Relaxed crystal structures

Cs2WI6 (I4/mmm), relaxed in r2SCAN+rVV10:
{"group": "I4/mmm", "cell": {"a": 7.951, "c": 11.801}, "sites": [["Cs", "4d", 0, 0.5, 0.25], ["W", "2a", 0, 0, 0], ["I", "4e", 0, 0, 0.2363], ["I", "8h", 0.2445, 0.2445, 0]]}

Cs3Mo2I9 (R3m), relaxed in r2SCAN+rVV10:
{"group": "R3m", "cell": {"a": 8.086, "c": 30.54}, "sites": [["Cs", "3a", 0, 0, 0.6667], ["Cs", "3a", 0, 0, 0.4498], ["Cs", "3a", 0, 0, 0.2148], ["Mo", "3a", 0, 0, 0.059], ["Mo", "3a", 0, 0, 0.9396], ["I", "9b", 0.1601, 0.8399, -0.0006], ["I", "9b", 0.8359, 0.1641, 0.1084], ["I", "9b", 0.8339, 0.1661, 0.8918]]}

Cs3Mo2I9 (P-3m1), relaxed in r2SCAN+rVV10:
{"group": "P-3m1", "cell": {"a": 8.092, "c": 9.964}, "sites": [["Cs", "1a", 0, 0, 0], ["Cs", "2d", "1/3", "2/3", 0.6602], ["Mo", "2d", "1/3", "2/3", 0.1748], ["I", "3e", 0.5, 0, 0], ["I", "6i", 0.1709, 0.8291, 0.327]]}

CsMoI4 (R3m), relaxed in r2SCAN+rVV10:
{"group": "R3m", "cell": {"a": 8.099, "c": 39.927}, "sites": [["Cs", "3a", 0, 0, 0.372], ["Cs", "3a", 0, 0, 0.1979], ["Cs", "3a", 0, 0, 0.7936], ["Mo", "3a", 0, 0, -0.0088], ["Mo", "3a", 0, 0, 0.077], ["Mo", "3a", 0, 0, 0.9109], ["I", "9b", 0.8377, 0.1623, 0.0335], ["I", "9b", 0.1648, 0.8352, 0.9529], ["I", "9b", 0.1627, 0.8373, 0.1159], ["I", "9b", 0.8374, 0.1626, 0.8722]]}

CsMoI4 (R3m), relaxed in r2SCAN+rVV10:
{"group": "R3m", "cell": {"a": 8.08, "c": 40.953}, "sites": [["Cs", "3a", 0, 0, 0.372], ["Cs", "3a", 0, 0, 0.1977], ["Cs", "3a", 0, 0, 0.7938], ["Mo", "3a", 0, 0, -0.0073], ["Mo", "3a", 0, 0, 0.0802], ["Mo", "3a", 0, 0, 0.9061], ["I", "9b", 0.8401, 0.1599, 0.0352], ["I", "9b", 0.1596, 0.8404, 0.9522], ["I", "9b", 0.1643, 0.8357, 0.1167], ["I", "9b", 0.8353, 0.1647, 0.8705]]}

CsMoI4 (C2/m), relaxed in r2SCAN+rVV10:
{"group": "C2/m", "cell": {"a": 9.612, "b": 11.352, "c": 14.052, "beta": 93.11}, "sites": [["Cs", "2b", 0, 0.5, 0], ["Cs", "4i", 0.7416, 0, 0.4379], ["Mo", "2a", 0, 0, 0], ["Mo", "4i", 0.1204, 0, 0.2356], ["I", "4i", 0.8356, 0, 0.1612], ["I", "8j", 0.1617, 0.1731, 0.0954], ["I", "4i", 0.403, 0, 0.2812], ["I", "8j", 0.0695, 0.1774, 0.3643]]}

CsMoI4 (C2/m), relaxed in r2SCAN+rVV10:
{"group": "C2/m", "cell": {"a": 9.555, "b": 11.289, "c": 14.268, "beta": 92.17}, "sites": [["Cs", "2b", 0, 0.5, 0], ["Cs", "4i", 0.7447, 0, 0.4371], ["Mo", "2a", 0, 0, 0], ["Mo", "4i", 0.1287, 0, 0.2426], ["I", "4i", 0.8409, 0, 0.1639], ["I", "8j", 0.1634, 0.1705, 0.0966], ["I", "4i", 0.4118, 0, 0.2791], ["I", "8j", 0.0749, 0.1799, 0.3664]]}

Cs3Ru2I9 (R3m), relaxed in r2SCAN+rVV10:
{"group": "R3m", "cell": {"a": 7.999, "c": 29.606}, "sites": [["Cs", "3a", 0, 0, 0.6667], ["Cs", "3a", 0, 0, 0.4507], ["Cs", "3a", 0, 0, 0.2156], ["Ru", "3a", 0, 0, 0.055], ["Ru", "3a", 0, 0, 0.9444], ["I", "9b", 0.1589, 0.8411, -0.0004], ["I", "9b", 0.8402, 0.1598, 0.1062], ["I", "9b", 0.8389, 0.1611, 0.8938]]}

CsNbI3 (P63/mmc), relaxed in HSE06:
{"group": "P6_3/mmc", "cell": {"a": 8.455, "c": 6.659}, "sites": [["Cs", "2d", "1/3", "2/3", 0.75], ["Nb", "2a", 0, 0, 0], ["I", "6h", 0.1632, 0.3264, 0.25]]}
